Relaxed crystal structures

Zr2Ni6Zn (C2/m), relaxed in r2SCAN:
{"group": "C2/m", "cell": {"a": 4.739, "b": 8.128, "c": 6.295, "beta": 105.62}, "sites": [["Zr", "4i", 0.3915, 0, 0.7214], ["Ni", "4e", 0.25, 0.25, 0], ["Ni", "8j", 0.1206, 0.1692, 0.3452], ["Zn", "2a", 0, 0, 0]]}

La2Ni2Zn (Immm), relaxed in r2SCAN:
{"group": "Immm", "cell": {"a": 4.41, "b": 5.48, "c": 8.417}, "sites": [["La", "4j", 0.5, 0, 0.3034], ["Ni", "4h", 0, 0.253, 0.5], ["Zn", "2a", 0, 0, 0]]}

Ca5NiZn2 (Fmmm), relaxed in r2SCAN:
{"group": "Fmmm", "cell": {"a": 10.959, "b": 11.085, "c": 14.66}, "sites": [["Ca", "8e", 0.25, 0.25, 0], ["Ca", "16m", 0, 0.1647, 0.1406], ["Ca", "16n", 0.3185, 0, 0.1405], ["Ni", "8g", 0.1059, 0, 0], ["Zn", "8h", 0, 0.3858, 0], ["Zn", "8f", 0.25, 0.25, 0.25]]}

Ba5NiZn2 (Fmmm), relaxed in r2SCAN:
{"group": "Fmmm", "cell": {"a": 12.388, "b": 12.171, "c": 16.52}, "sites": [["Ba", "8e", 0.25, 0.25, 0], ["Ba", "16m", 0, 0.1688, 0.1366], ["Ba", "16n", 0.3159, 0, 0.1416], ["Ni", "8g", 0.0929, 0, 0], ["Zn", "8h", 0, 0.3965, 0], ["Zn", "8f", 0.25, 0.25, 0.25]]}

Sr13Ni2Zn4 (Immm), relaxed in r2SCAN:
{"group": "Immm", "cell": {"a": 11.517, "b": 11.428, "c": 11.616}, "sites": [["Sr", "2a", 0, 0, 0], ["Sr", "8l", 0, 0.175, 0.3203], ["Sr", "8m", 0.3117, 0, 0.1878], ["Sr", "8n", 0.2005, 0.3172, 0], ["Ni", "4f", 0.4019, 0.5, 0], ["Zn", "4h", 0, 0.3899, 0.5], ["Zn", "4j", 0.5, 0, 0.3942]]}

Ca13Ni2Zn4 (Immm), relaxed in r2SCAN:
{"group": "Immm", "cell": {"a": 10.572, "b": 10.656, "c": 10.762}, "sites": [["Ca", "2a", 0, 0, 0], ["Ca", "8l", 0, 0.1759, 0.3147], ["Ca", "8m", 0.3044, 0, 0.188], ["Ca", "8n", 0.1997, 0.3114, 0], ["Ni", "4f", 0.3927, 0.5, 0], ["Zn", "4h", 0, 0.384, 0.5], ["Zn", "4j", 0.5, 0, 0.3858]]}

Sr5NiZn4 (P-1), relaxed in r2SCAN:
{"group": "P-1", "cell": {"a": 7.656, "b": 9.08, "c": 10.133, "alpha": 100.27, "beta": 67.5, "gamma": 76.29}, "sites": [["Ni", "2i", 0.1169, 0.9192, 0.8799], ["Zn", "2i", 0.3197, 0.505, 0.0703], ["Zn", "2i", 0.5356, 0.1062, 0.2605], ["Zn", "2i", 0.7151, 0.7083, 0.4685], ["Zn", "2i", 0.9183, 0.3091, 0.6677], ["Sr", "2i", 0.3185, 0.8731, 0.0862], ["Sr", "2i", 0.5526, 0.4576, 0.2805], ["Sr", "2i", 0.7401, 0.0666, 0.48], ["Sr", "2i", 0.9345, 0.6691, 0.6868], ["Sr", "2i", 0.1326, 0.2546, 0.8948]]}

Sr6NiZn3 (Immm), relaxed in r2SCAN:
{"group": "Immm", "cell": {"a": 11.634, "b": 11.973, "c": 9.657}, "sites": [["Sr", "8n", 0.2581, 0.2515, 0], ["Sr", "8l", 0, 0.1617, 0.2257], ["Sr", "8m", 0.3235, 0, 0.2447], ["Ni", "4e", 0.0995, 0, 0], ["Zn", "4f", 0.3936, 0.5, 0], ["Zn", "4g", 0, 0.3905, 0], ["Zn", "4h", 0, 0.391, 0.5]]}

Ca6NiZn3 (Immm), relaxed in r2SCAN:
{"group": "Immm", "cell": {"a": 10.987, "b": 11.24, "c": 8.898}, "sites": [["Ca", "8n", 0.2516, 0.2487, 0], ["Ca", "8l", 0, 0.1616, 0.2314], ["Ca", "8m", 0.3222, 0, 0.2429], ["Ni", "4e", 0.1075, 0, 0], ["Zn", "4f", 0.386, 0.5, 0], ["Zn", "4g", 0, 0.3864, 0], ["Zn", "4h", 0, 0.3836, 0.5]]}

Ca13Ni2Zn3 (Immm), no spin, relaxed in r2SCAN:
{"group": "Immm", "cell": {"a": 10.106, "b": 11.135, "c": 10.228}, "sites": [["Ca", "2a", 0, 0, 0], ["Ca", "8l", 0, 0.1721, 0.3148], ["Ca", "8m", 0.3181, 0, 0.2254], ["Ca", "8n", 0.2002, 0.2876, 0], ["Ni", "4f", 0.3841, 0.5, 0], ["Zn", "4h", 0, 0.3876, 0.5], ["Zn", "2d", 0.5, 0, 0.5]]}

Sr13Ni2Zn2 (Immm), no spin, relaxed in r2SCAN:
{"group": "Immm", "cell": {"a": 11.401, "b": 11.22, "c": 11.128}, "sites": [["Sr", "2a", 0, 0, 0], ["Sr", "8l", 0, 0.1849, 0.3234], ["Sr", "8m", 0.3084, 0, 0.2131], ["Sr", "8n", 0.1974, 0.3002, 0], ["Ni", "4f", 0.3985, 0.5, 0], ["Zn", "2b", 0, 0.5, 0.5], ["Zn", "2d", 0.5, 0, 0.5]]}

Ca13Ni2Zn3 (Immm), relaxed in r2SCAN:
{"group": "Immm", "cell": {"a": 10.44, "b": 11.165, "c": 9.867}, "sites": [["Ca", "2a", 0, 0, 0], ["Ca", "8l", 0, 0.1966, 0.3135], ["Ca", "8m", 0.3244, 0, 0.204], ["Ca", "8n", 0.1968, 0.2819, 0], ["Zn", "4f", 0.3757, 0.5, 0], ["Ni", "4h", 0, 0.3967, 0.5], ["Zn", "2d", 0.5, 0, 0.5]]}
